Relaxed surfaces of Re2Ta2CrO15 (P-1)

Miller indices refer to the conventional cell with roughly a = 5.3 Å, b = 5.3 Å, c = 18.6 Å, alpha = 85.0°, beta = 94.3°, gamma = 92.1°. A slab's termination, or an adsorbate's site, needn't be the most stable one. Unless it was free, the lattice is the bulk crystal's, which may come from another functional.

A (001) slab (2 Cr, 30 O, 4 Re and 4 Ta atoms), relaxed in r2SCAN+rVV10 with the first 26 atoms held:
40
Lattice="5.3288 0 0 -0.1986 5.3284 0 0 0 34.4618" pbc="T T F"
O 1.565 1.739 11.702
O 3.637 4.041 11.675
Re 2.82 0.135 11.754
O 4.149 1.322 12.049
O 2.386 0.029 13.496
O 0.022 3.227 13.547
O 4.077 1.459 15.008
Re 4.952 2.999 15.294
O 1.334 1.898 15.38
O 3.543 4.03 15.358
Ta 2.365 0.403 15.484
O 0.794 4.465 15.716
O 4.947 2.665 17.15
O 2.936 0.481 17.312
O 1.562 4.01 18.745
Ta 0.189 2.743 18.977
O 1.22 1.248 19.082
O 4.141 4.444 19.103
Re 2.931 0.147 19.168
O 3.806 1.687 19.454
O 2.334 5.247 20.915
O 0.168 3.117 20.966
O 3.734 1.825 22.412
Re 5.062 3.011 22.708
O 0.989 1.407 22.76
O 4.047 4.434 22.787
O 3.806 1.475 7.466
Cr 3.469 1.904 8.926
O 2.333 2.985 8.935
O 4.872 2.495 9.769
O 3.007 0.533 9.891
O 1.064 4.492 11.28
Ta 0.135 2.845 11.557
Ta 2.419 0.301 22.905
O 1.291 3.983 23.182
O 4.876 2.613 24.571
O 3.011 0.651 24.693
O 0.221 0.161 25.527
Cr 4.413 1.242 25.536
O 4.077 1.671 26.996

A (001) slab (4 Cr, 60 O, 8 Re and 8 Ta atoms), relaxed in r2SCAN+rVV10 with the first 42 atoms held:
80
Lattice="5.3288 0 0 -0.1986 5.3284 0 0 0 52.9616" pbc="T T F"
O 4.947 2.665 17.15
O 2.936 0.481 17.312
O 1.562 4.01 18.745
Ta 0.189 2.743 18.977
O 1.22 1.248 19.082
O 4.141 4.444 19.103
Re 2.931 0.147 19.168
O 3.806 1.687 19.454
O 2.334 5.247 20.915
O 0.168 3.117 20.966
O 3.734 1.825 22.412
Re 5.062 3.011 22.708
O 0.989 1.407 22.76
O 4.047 4.434 22.787
Ta 2.417 0.299 22.907
O 1.293 3.978 23.162
O 4.882 2.616 24.581
O 3.018 0.637 24.703
O 0.262 0.128 25.269
Cr 4.465 1.194 25.478
O 2.214 3.239 25.95
O 4.281 1.48 27.012
Cr 2.03 3.525 27.483
O 0.904 4.592 27.693
O 3.477 4.083 28.259
O 1.614 2.103 28.381
O 5.202 0.741 29.8
Ta 4.078 4.42 30.054
O 2.449 0.285 30.175
O 0.178 3.312 30.201
Re 1.433 1.708 30.254
O 2.762 2.895 30.549
O 0.998 1.602 31.995
O 3.963 4.8 32.047
O 2.689 3.032 33.508
Re 3.564 4.572 33.794
O 2.354 0.275 33.858
O -0.053 3.471 33.88
Ta 0.978 1.976 33.984
O 4.933 0.709 34.216
O 3.559 4.238 35.65
O 1.549 2.055 35.812
O 3.838 1.471 7.47
Cr 3.49 1.902 8.927
O 2.35 2.977 8.926
O 4.883 2.497 9.778
O 3.029 0.529 9.893
O 1.073 4.497 11.275
Ta 0.155 2.852 11.564
O 1.591 1.753 11.694
O 3.642 4.03 11.69
Re 2.839 0.137 11.753
O 4.171 1.308 12.062
O 2.378 0.033 13.49
O 0.037 3.23 13.552
O 4.078 1.462 15.005
Re 4.955 3.001 15.296
O 1.336 1.898 15.385
O 3.547 4.033 15.354
Ta 2.368 0.404 15.482
O 0.797 4.465 15.72
O 0.37 0.254 37.241
Ta 4.128 4.315 37.48
O 2.949 0.686 37.608
O 5.16 2.821 37.577
Re 1.54 1.718 37.665
O 2.417 3.257 37.956
O 1.13 1.489 39.409
O 4.118 4.686 39.472
O 2.324 3.411 40.9
Re 3.656 4.582 41.209
O 2.854 0.689 41.272
O 4.905 2.967 41.267
Ta 1.012 1.867 41.398
O 0.094 0.222 41.687
O 3.466 4.19 43.069
O 1.612 2.222 43.183
O 4.146 1.742 44.036
Cr 3.005 2.818 44.035
O 2.658 3.248 45.491
